Relaxed structures: 4H SiC(0001)A on Pn-3m Cu2O(111)

4 cells of SiC(0001)A on 1 of Cu2O(111), with [1-210] along [10-1]; the film is strained by −2.5% and −2.5% in the plane and +0.6% along its normal. The learned potential PET-MAD placed the film on the substrate, for up to three pairs of terminations. DFT then relaxed up to 6 Å on each side of the interface, with the rest of the substrate held and the rest of the film rigid, and the same atoms of each slab alone.

The interface (40 C, 36 Cu, 18 O and 40 Si atoms), relaxed in r2SCAN+rVV10:
134
Lattice="5.996 0 0 -2.998 5.1927 0 0 0 60.48" pbc="T T F"
O 2.999 1.243 7.436
Cu 1.519 0.443 8.09
Cu 4.487 0.474 8.107
Cu 2.973 2.923 8.102
Cu 0.066 2.376 8.319
O 2.997 4.707 8.592
O -0.016 3.453 9.882
Cu 3.002 4.97 10.431
Cu -1.496 2.603 10.547
Cu -0.008 5.177 10.46
Cu 1.473 2.617 10.554
O 2.985 1.713 11.067
O 0 0 12.265
Cu 0 1.731 12.877
Cu 2.998 1.731 12.877
Cu -1.499 4.327 12.877
Cu 1.499 4.327 12.877
O 0 3.462 13.489
O 2.998 1.731 14.713
Cu 1.499 0.865 15.325
Cu 4.497 0.865 15.325
Cu 0 3.462 15.325
Cu 2.998 3.462 15.325
O 0 0 15.937
O 0 3.462 17.161
Cu 0 0 17.773
Cu 2.998 0 17.773
Cu -1.499 2.596 17.773
Cu 1.499 2.596 17.773
O 2.998 1.731 18.385
O 0 0 19.609
Cu 0 1.731 20.221
Cu 2.998 1.731 20.221
Cu -1.499 4.327 20.221
Cu 1.499 4.327 20.221
O 0 3.462 20.833
O 2.998 1.731 22.057
Cu 1.499 0.865 22.669
Cu 4.497 0.865 22.669
Cu 0 3.462 22.669
Cu 2.998 3.462 22.669
O -2.994 5.192 23.316
O -0.023 3.513 24.482
Cu 2.849 0.091 24.937
Cu -1.516 2.634 25.015
Cu 1.472 2.583 25.018
Cu 5.632 0.013 25.147
O 3.012 1.783 25.613
O 1.992 5.121 26.888
Cu -0.007 1.832 27.1
Cu -1.732 4.895 27.178
Cu 3.417 0.902 27.473
Cu 1.925 3.328 27.504
C 1.723 1.525 28.123
O -0.839 3.413 28.109
Si 3.7 0.901 29.751
Si 0.891 0.994 29.765
Si -0.785 3.478 29.763
Si 2.221 3.463 29.779
C 5.297 0.073 30.259
C 3.724 2.622 30.423
C 0.711 2.676 30.482
C -0.737 5.185 30.464
Si 2.246 0.024 32.321
Si 5.253 0.051 32.255
Si 3.734 2.633 32.307
Si 0.727 2.652 32.331
C 0.745 0.908 32.945
C 3.749 0.899 32.94
C 2.24 3.516 32.941
C -0.772 3.498 32.98
Si 0.74 0.907 34.834
Si 3.738 0.907 34.834
Si -0.759 3.503 34.834
Si 2.239 3.503 34.834
C -0.759 1.772 35.481
C 2.239 1.772 35.481
C -2.258 4.369 35.481
C 0.74 4.369 35.481
Si -0.759 1.773 37.366
Si 2.239 1.773 37.366
Si -2.258 4.369 37.366
Si 0.74 4.369 37.366
C 0.74 0.907 38.019
C 3.738 0.907 38.019
C -0.759 3.503 38.019
C 2.239 3.503 38.019
Si 0.74 0.907 39.896
Si 3.739 0.907 39.896
Si -0.759 3.503 39.896
Si 2.24 3.503 39.896
C 2.239 0.041 40.544
C 5.237 0.041 40.544
C 0.74 2.637 40.544
C 3.738 2.637 40.544
Si 2.24 0.041 42.429
Si 5.237 0.041 42.429
Si 0.741 2.637 42.429
Si 3.739 2.637 42.429
C 0.74 0.906 43.081
C 3.738 0.906 43.081
C -0.759 3.503 43.081
C 2.239 3.503 43.081
Si 0.74 0.907 44.958
Si 3.738 0.907 44.958
Si -0.759 3.503 44.958
Si 2.239 3.503 44.958
C -0.759 1.772 45.606
C 2.239 1.772 45.606
C -2.258 4.369 45.606
C 0.74 4.369 45.606
Si -0.759 1.773 47.491
Si 2.239 1.773 47.491
Si -2.258 4.369 47.491
Si 0.74 4.369 47.491
C 0.74 0.907 48.144
C 3.738 0.907 48.144
C -0.759 3.503 48.144
C 2.239 3.503 48.144
Si 0.728 0.897 50.04
Si 3.751 0.898 50.04
Si -0.759 3.503 50.02
Si 2.238 3.517 50.041
C 2.239 0.024 50.641
C 5.237 0.04 50.65
C 0.727 2.644 50.639
C 3.751 2.644 50.64
Si 2.236 0.132 52.557
Si 0.826 2.587 52.554
Si 3.655 2.592 52.557
Si 5.233 0.039 52.654
C 0.726 0.899 53.089
C 3.747 0.902 53.087
C 2.239 3.514 53.095

The strained slab of 4H SiC(0001)A alone (40 C and 40 Si atoms), relaxed in r2SCAN+rVV10:
80
Lattice="5.996 0 0 -2.998 5.1927 0 0 0 38.4" pbc="T T F"
C -0.74 1.799 6.915
Si 0.592 1.03 8.026
Si 3.925 1.03 8.026
Si -0.739 3.337 8.026
C 2.259 0.068 8.361
Si 2.259 3.529 8.602
C 5.257 0.062 8.908
C 0.765 2.667 8.908
C 3.753 2.667 8.909
Si 2.259 0.068 10.589
Si 5.257 0.074 10.763
Si 0.755 2.661 10.763
Si 3.763 2.661 10.763
C 0.778 0.923 11.354
C 3.74 0.923 11.354
C -0.739 3.55 11.355
C 2.259 3.53 11.407
Si 0.76 0.934 13.255
Si 3.758 0.934 13.255
Si -0.739 3.53 13.255
Si 2.259 3.53 13.255
C -0.739 1.799 13.902
C 2.259 1.799 13.902
C -2.238 4.396 13.902
C 0.76 4.396 13.902
Si -0.739 1.8 15.787
Si 2.259 1.8 15.787
Si -2.238 4.396 15.787
Si 0.76 4.396 15.787
C 0.76 0.934 16.44
C 3.758 0.934 16.44
C -0.739 3.53 16.44
C 2.259 3.53 16.44
Si 0.76 0.934 18.317
Si 3.758 0.934 18.317
Si -0.739 3.53 18.317
Si 2.259 3.53 18.317
C 2.259 0.068 18.965
C 5.257 0.068 18.965
C 0.76 2.664 18.965
C 3.758 2.664 18.965
Si 2.259 0.068 20.85
Si 5.257 0.068 20.85
Si 0.76 2.664 20.85
Si 3.758 2.664 20.85
C 0.76 0.933 21.503
C 3.758 0.933 21.503
C -0.739 3.53 21.503
C 2.259 3.53 21.503
Si 0.76 0.934 23.379
Si 3.758 0.934 23.379
Si -0.739 3.53 23.379
Si 2.259 3.53 23.379
C -0.739 1.799 24.027
C 2.259 1.799 24.027
C -2.238 4.396 24.027
C 0.76 4.396 24.027
Si -0.739 1.8 25.912
Si 2.259 1.8 25.912
Si -2.238 4.396 25.912
Si 0.76 4.396 25.912
C 0.76 0.934 26.565
C 3.758 0.934 26.565
C -0.739 3.53 26.565
C 2.259 3.53 26.565
Si -0.74 3.53 28.441
Si 0.747 0.924 28.462
Si 3.77 0.924 28.462
Si 2.258 3.543 28.462
C 2.259 0.051 29.062
C 5.256 0.067 29.071
C 0.746 2.671 29.061
C 3.771 2.671 29.061
Si 2.256 0.159 30.978
Si 0.846 2.614 30.976
Si 3.675 2.619 30.978
Si 5.253 0.066 31.075
C 0.746 0.926 31.51
C 3.767 0.928 31.508
C 2.258 3.541 31.517

The interface (40 C, 36 Cu, 18 O and 40 Si atoms), relaxed in r2SCAN+rVV10:
134
Lattice="5.996 0 0 -2.998 5.1927 0 0 0 60.48" pbc="T T F"
O 2.999 1.243 7.434
Cu 1.519 0.443 8.088
Cu 4.487 0.474 8.105
Cu 2.973 2.923 8.1
Cu 0.066 2.376 8.317
O 2.997 4.707 8.591
O -0.016 3.453 9.88
Cu 3.002 4.97 10.429
Cu -1.496 2.603 10.545
Cu -0.008 5.177 10.458
Cu 1.473 2.617 10.552
O 2.985 1.713 11.066
O 0 0 12.264
Cu 0 1.731 12.876
Cu 2.998 1.731 12.876
Cu -1.499 4.327 12.876
Cu 1.499 4.327 12.876
O 0 3.462 13.488
O 2.998 1.731 14.712
Cu 1.499 0.865 15.324
Cu 4.497 0.865 15.324
Cu 0 3.462 15.324
Cu 2.998 3.462 15.324
O 0 0 15.936
O 0 3.462 17.16
Cu 0 0 17.771
Cu 2.998 0 17.771
Cu -1.499 2.596 17.771
Cu 1.499 2.596 17.771
O 2.998 1.731 18.384
O 0 0 19.607
Cu 0 1.731 20.219
Cu 2.998 1.731 20.219
Cu -1.499 4.327 20.219
Cu 1.499 4.327 20.219
O 0 3.462 20.831
O 2.998 1.731 22.055
Cu 1.499 0.865 22.667
Cu 4.497 0.865 22.667
Cu 0 3.462 22.667
Cu 2.998 3.462 22.667
O 2.995 5.19 23.314
O 0.057 3.455 24.481
Cu 1.653 2.679 24.935
Cu -1.492 2.623 25.019
Cu 0.042 5.187 25.011
Cu 0.202 0.299 25.145
O 3.037 1.692 25.608
O 0.458 0.884 26.888
Cu -1.382 4.268 27.112
Cu 2.132 4.235 27.193
Cu -1.057 1.844 27.502
Cu 2.087 1.765 27.471
C 3.478 2.914 28.123
O 0.4 4.186 28.118
Si 1.95 1.516 29.75
Si 4.907 1.516 29.778
Si 3.435 3.904 29.765
Si 0.429 4.109 29.773
C 0.434 0.549 30.262
C 3.428 0.635 30.424
C -1.017 3.216 30.484
C 1.885 3.214 30.466
Si 0.436 0.593 32.252
Si 3.433 0.623 32.302
Si -1.046 3.208 32.328
Si 1.919 3.207 32.318
C 0.437 2.316 32.948
C 3.433 2.351 32.948
C -1.063 4.944 32.94
C 1.934 4.943 32.936
Si 0.436 2.339 34.829
Si 3.434 2.339 34.829
Si -1.063 4.936 34.829
Si 1.935 4.936 34.829
C 0.436 0.608 35.481
C 3.434 0.608 35.481
C -1.063 3.205 35.481
C 1.935 3.205 35.481
Si 0.436 0.609 37.358
Si 3.434 0.609 37.358
Si -1.063 3.205 37.358
Si 1.935 3.205 37.358
C 1.935 1.474 38.006
C 4.933 1.474 38.006
C 0.436 4.071 38.006
C 3.434 4.071 38.006
Si 1.935 1.475 39.891
Si 4.933 1.475 39.891
Si 0.436 4.071 39.891
Si 3.434 4.071 39.891
C 0.436 0.609 40.544
C 3.434 0.609 40.544
C -1.063 3.205 40.544
C 1.935 3.205 40.544
Si 0.436 0.609 42.421
Si 3.434 0.609 42.421
Si -1.063 3.205 42.421
Si 1.935 3.205 42.421
C 0.436 2.34 43.068
C 3.434 2.34 43.068
C -1.063 4.936 43.068
C 1.935 4.936 43.068
Si 0.436 2.339 44.953
Si 3.434 2.339 44.953
Si -1.063 4.936 44.953
Si 1.935 4.936 44.953
C 0.436 0.608 45.606
C 3.434 0.608 45.606
C -1.063 3.205 45.606
C 1.935 3.205 45.606
Si 0.436 0.609 47.483
Si 3.434 0.609 47.483
Si -1.063 3.205 47.483
Si 1.935 3.205 47.483
C 1.935 1.474 48.131
C 4.933 1.474 48.131
C 0.436 4.071 48.131
C 3.434 4.071 48.131
Si 1.937 1.473 50.029
Si 4.934 1.488 50.02
Si 0.424 4.062 50.019
Si 3.447 4.062 50.02
C 0.421 0.598 50.644
C 3.451 0.598 50.645
C 1.935 3.222 50.645
C -1.063 3.203 50.65
Si 3.351 0.647 52.564
Si 0.527 0.662 52.555
Si 1.928 3.108 52.563
Si -1.068 3.202 52.662
C 0.419 2.344 53.094
C 3.441 2.341 53.084
C -1.067 4.918 53.09

The strained slab of 4H SiC(0001)A alone (40 C and 40 Si atoms), relaxed in r2SCAN+rVV10:
80
Lattice="5.996 0 0 -2.998 5.1927 0 0 0 38.4" pbc="T T F"
C 3.45 2.309 6.927
Si 2.113 1.535 8.034
Si 4.79 1.536 8.033
Si 3.452 3.854 8.034
C 0.454 0.578 8.363
Si 0.455 4.038 8.594
C 3.453 0.575 8.908
C -1.043 3.174 8.908
C 1.952 3.174 8.909
Si 0.455 0.576 10.597
Si 3.452 0.58 10.755
Si -1.048 3.171 10.755
Si 1.957 3.17 10.756
C 0.454 2.287 11.348
C -1.061 4.913 11.348
C 1.97 4.913 11.348
C 3.453 2.307 11.385
Si 0.454 2.307 13.248
Si 3.452 2.307 13.248
Si -1.045 4.903 13.248
Si 1.953 4.903 13.248
C 0.454 0.576 13.901
C 3.452 0.576 13.901
C -1.045 3.172 13.901
C 1.953 3.172 13.901
Si 0.454 0.576 15.778
Si 3.452 0.576 15.778
Si -1.045 3.172 15.778
Si 1.953 3.172 15.778
C 1.953 1.442 16.425
C 4.951 1.442 16.425
C 0.454 4.038 16.425
C 3.452 4.038 16.425
Si 1.953 1.442 18.31
Si 4.951 1.442 18.31
Si 0.454 4.038 18.31
Si 3.452 4.038 18.31
C 0.454 0.576 18.963
C 3.452 0.576 18.963
C -1.045 3.173 18.963
C 1.953 3.173 18.963
Si 0.454 0.576 20.84
Si 3.452 0.576 20.84
Si -1.045 3.172 20.84
Si 1.953 3.172 20.84
C 0.454 2.307 21.488
C 3.452 2.307 21.488
C -1.045 4.903 21.488
C 1.953 4.903 21.488
Si 0.454 2.307 23.373
Si 3.452 2.307 23.373
Si -1.045 4.903 23.373
Si 1.953 4.903 23.373
C 0.454 0.576 24.026
C 3.452 0.576 24.026
C -1.045 3.172 24.026
C 1.953 3.172 24.026
Si 0.454 0.576 25.902
Si 3.452 0.576 25.902
Si -1.045 3.172 25.902
Si 1.953 3.172 25.902
C 1.953 1.442 26.55
C 4.951 1.442 26.55
C 0.454 4.038 26.55
C 3.452 4.038 26.55
Si 1.955 1.441 28.448
Si 4.952 1.455 28.439
Si 0.441 4.029 28.439
Si 3.465 4.029 28.439
C 0.439 0.565 29.064
C 3.469 0.565 29.065
C -1.045 3.171 29.07
C 1.952 3.19 29.064
Si 0.545 0.629 30.974
Si 3.369 0.614 30.984
Si 1.946 3.075 30.983
Si -1.05 3.169 31.082
C 0.437 2.312 31.514
C 3.458 2.309 31.503
C -1.05 4.885 31.509

The interface (40 C, 36 Cu, 18 O and 40 Si atoms), relaxed in r2SCAN+rVV10:
134
Lattice="5.996 0 0 -2.998 5.1927 0 0 0 60.48" pbc="T T F"
O 2.999 1.243 6.757
Cu 1.519 0.443 7.411
Cu 4.487 0.474 7.428
Cu 2.973 2.923 7.423
Cu 0.066 2.376 7.64
O 2.997 4.707 7.914
O -0.016 3.453 9.203
Cu 3.002 4.97 9.752
Cu -0.008 5.177 9.781
Cu -1.496 2.603 9.868
Cu 1.473 2.617 9.875
O 2.985 1.713 10.388
O 0 0 11.586
Cu 0 1.731 12.199
Cu 2.998 1.731 12.199
Cu -1.499 4.327 12.199
Cu 1.499 4.327 12.199
O 0 3.462 12.811
O 2.998 1.731 14.034
Cu 1.499 0.865 14.646
Cu 4.497 0.865 14.646
Cu 0 3.462 14.646
Cu 2.998 3.462 14.646
O 0 0 15.258
O 0 3.462 16.482
Cu 0 0 17.094
Cu 2.998 0 17.094
Cu -1.499 2.596 17.094
Cu 1.499 2.596 17.094
O 2.998 1.731 17.706
O 0 0 18.93
Cu 0 1.731 19.542
Cu 2.998 1.731 19.542
Cu -1.499 4.327 19.542
Cu 1.499 4.327 19.542
O 0 3.462 20.154
O 2.998 1.731 21.378
Cu 1.499 0.865 21.99
Cu 4.497 0.865 21.99
Cu 0 3.462 21.99
Cu 2.998 3.462 21.99
O 5.995 0 22.55
O -0.023 3.497 23.831
Cu 2.966 0.045 24.449
Cu 0.009 0.069 24.364
Cu 1.479 2.637 24.459
Cu 4.463 2.626 24.454
O 2.962 1.766 25.089
O 0.039 0.126 26.171
Cu -1.454 4.451 26.73
Cu -0.216 1.835 26.844
Cu 1.625 4.292 26.813
Cu 3.139 2.166 27
O 0.01 3.608 27.513
Si 4.228 1.336 28.865
Si 2.739 3.471 29.155
Si -0.01 3.551 29.239
C 2.199 5.187 29.726
C 3.47 0.006 29.841
C 1.358 2.527 29.805
C -1.623 2.925 29.805
Si 5.812 0.115 31.596
Si 1.385 2.63 31.634
Si 2.956 0.125 31.652
Si 4.383 2.755 31.665
C -1.615 4.503 32.23
C -0.144 1.832 32.288
C 2.911 1.845 32.303
C 1.393 4.381 32.337
Si -0.12 1.841 34.174
Si 2.887 1.846 34.18
Si 1.388 4.433 34.187
Si -1.616 4.457 34.157
C 2.883 0.115 34.827
C 5.881 0.115 34.827
C 1.384 2.711 34.827
C 4.382 2.711 34.827
Si 2.883 0.115 36.703
Si 5.881 0.115 36.703
Si 1.384 2.712 36.703
Si 4.382 2.712 36.703
C 1.384 0.981 37.351
C 4.382 0.981 37.351
C -0.115 3.577 37.351
C 2.883 3.577 37.351
Si 1.384 0.981 39.236
Si 4.382 0.981 39.236
Si -0.115 3.577 39.236
Si 2.883 3.577 39.236
C 2.883 0.115 39.889
C 5.881 0.115 39.889
C 1.384 2.712 39.889
C 4.382 2.712 39.889
Si 2.884 0.115 41.766
Si 5.881 0.115 41.766
Si 1.385 2.711 41.766
Si 4.382 2.711 41.766
C -0.115 1.846 42.413
C 2.883 1.846 42.413
C -1.614 4.442 42.413
C 1.384 4.442 42.413
Si -0.114 1.846 44.298
Si 2.884 1.846 44.298
Si -1.613 4.442 44.298
Si 1.385 4.442 44.298
C 2.883 0.115 44.951
C 5.881 0.115 44.951
C 1.384 2.711 44.951
C 4.382 2.711 44.951
Si 2.883 0.115 46.828
Si 5.881 0.115 46.828
Si 1.384 2.712 46.828
Si 4.382 2.712 46.828
C 1.384 0.981 47.476
C 4.382 0.981 47.476
C -0.115 3.577 47.476
C 2.883 3.577 47.476
Si 4.384 0.936 49.359
Si 1.385 0.98 49.409
Si -0.075 3.599 49.358
Si 2.846 3.599 49.358
C 4.383 2.71 49.812
C 2.878 0.118 50.064
C 5.887 0.117 50.063
C 1.385 2.704 50.062
Si 4.383 2.713 51.579
Si 2.902 0.101 52.086
Si 5.863 0.103 52.084
Si 1.385 2.732 52.083
C -0.222 1.906 52.543
C 2.99 1.905 52.543
C -1.614 4.317 52.546
C 1.385 4.44 52.504
Si 4.385 2.704 53.762

The strained slab of 4H SiC(0001)A alone (40 C and 40 Si atoms), relaxed in r2SCAN+rVV10:
80
Lattice="5.996 0 0 -2.998 5.1927 0 0 0 38.4" pbc="T T F"
Si 4.35 0.957 7.066
Si -0.101 3.632 7.066
Si 2.81 3.629 7.062
C 2.82 0.162 7.333
C 5.884 0.162 7.323
C 1.354 2.701 7.323
C 4.353 2.739 7.377
Si 2.835 0.154 9.213
Si 5.865 0.152 9.211
Si 1.353 2.723 9.211
Si 4.351 2.74 9.328
C -0.14 1.871 9.892
C 2.846 1.873 9.893
C -1.646 4.477 9.893
C 1.352 4.472 9.891
Si -0.142 1.872 11.787
Si 2.847 1.873 11.787
Si -1.645 4.477 11.787
Si 1.353 4.471 11.765
C 2.852 0.144 12.427
C 5.85 0.144 12.427
C 1.353 2.741 12.427
C 4.351 2.741 12.427
Si 2.852 0.145 14.304
Si 5.85 0.145 14.304
Si 1.353 2.741 14.304
Si 4.351 2.741 14.304
C 1.353 1.01 14.952
C 4.351 1.01 14.952
C -0.146 3.606 14.952
C 2.852 3.606 14.952
Si 1.353 1.01 16.837
Si 4.351 1.01 16.837
Si -0.146 3.607 16.837
Si 2.852 3.607 16.837
C 2.852 0.145 17.489
C 5.85 0.145 17.489
C 1.353 2.741 17.489
C 4.351 2.741 17.489
Si 2.852 0.144 19.366
Si 5.85 0.144 19.366
Si 1.353 2.741 19.366
Si 4.351 2.741 19.366
C -0.146 1.875 20.014
C 2.852 1.875 20.014
C -1.645 4.472 20.014
C 1.353 4.472 20.014
Si -0.146 1.875 21.899
Si 2.852 1.875 21.899
Si -1.645 4.472 21.899
Si 1.353 4.472 21.899
C 2.852 0.144 22.552
C 5.85 0.144 22.552
C 1.353 2.741 22.552
C 4.351 2.741 22.552
Si 2.852 0.145 24.429
Si 5.85 0.145 24.429
Si 1.353 2.741 24.429
Si 4.351 2.741 24.429
C 1.353 1.01 25.076
C 4.351 1.01 25.076
C -0.146 3.606 25.076
C 2.852 3.606 25.076
Si 1.353 1.01 27.01
Si 4.352 0.965 26.959
Si -0.107 3.628 26.959
Si 2.815 3.628 26.959
C 4.352 2.739 27.413
C 2.847 0.147 27.664
C 5.856 0.146 27.664
C 1.354 2.734 27.663
Si 4.352 2.743 29.18
Si 2.871 0.131 29.686
Si 5.831 0.132 29.684
Si 1.354 2.761 29.684
C -0.253 1.935 30.143
C 2.959 1.935 30.144
C -1.645 4.346 30.147
C 1.353 4.469 30.105
Si 4.354 2.733 31.362
